Relaxed crystal structures

ScSe2S (Cmcm), relaxed in r2SCAN+D4:
{"group": "Cmcm", "cell": {"a": 3.737, "b": 22.953, "c": 3.753}, "sites": [["Sc", "4c", 0, 0.1784, 0.25], ["Se", "4c", 0, 0.5781, 0.25], ["Se", "4c", 0, 0.9218, 0.25], ["S", "4c", 0, 0.2926, 0.25]]}

LaSe2S (Cmcm), relaxed in r2SCAN+D4:
{"group": "Cmcm", "cell": {"a": 3.95, "b": 24.779, "c": 3.973}, "sites": [["La", "4c", 0, 0.1744, 0.25], ["Se", "4c", 0, 0.5724, 0.25], ["Se", "4c", 0, 0.9276, 0.25], ["S", "4c", 0, 0.2955, 0.25]]}

ScTeSe2 (Cmcm), relaxed in r2SCAN+D4:
{"group": "Cmcm", "cell": {"a": 3.942, "b": 24.269, "c": 3.894}, "sites": [["Sc", "4c", 0, 0.1592, 0.25], ["Se", "4c", 0, 0.5731, 0.25], ["Se", "4c", 0, 0.9273, 0.25], ["Te", "4c", 0, 0.2955, 0.25]]}

YTe2S (Cmcm), relaxed in r2SCAN+D4:
{"group": "Cmcm", "cell": {"a": 4.146, "b": 24.448, "c": 4.248}, "sites": [["Y", "4c", 0, 0.1834, 0.25], ["Te", "4c", 0, 0.5776, 0.25], ["Te", "4c", 0, 0.9225, 0.25], ["S", "4c", 0, 0.2934, 0.25]]}

ScTe2S (Cmcm), relaxed in r2SCAN+D4:
{"group": "Cmcm", "cell": {"a": 4.082, "b": 23.481, "c": 4.235}, "sites": [["Sc", "4c", 0, 0.1857, 0.25], ["Te", "4c", 0, 0.581, 0.25], ["Te", "4c", 0, 0.9198, 0.25], ["S", "4c", 0, 0.2911, 0.25]]}

LaS3 (Cmcm), relaxed in r2SCAN+D4:
{"group": "Cmcm", "cell": {"a": 3.812, "b": 24.377, "c": 3.813}, "sites": [["La", "4c", 0, 0.1682, 0.25], ["S", "4c", 0, 0.5699, 0.25], ["S", "4c", 0, 0.9303, 0.25], ["S", "4c", 0, 0.2952, 0.25]]}
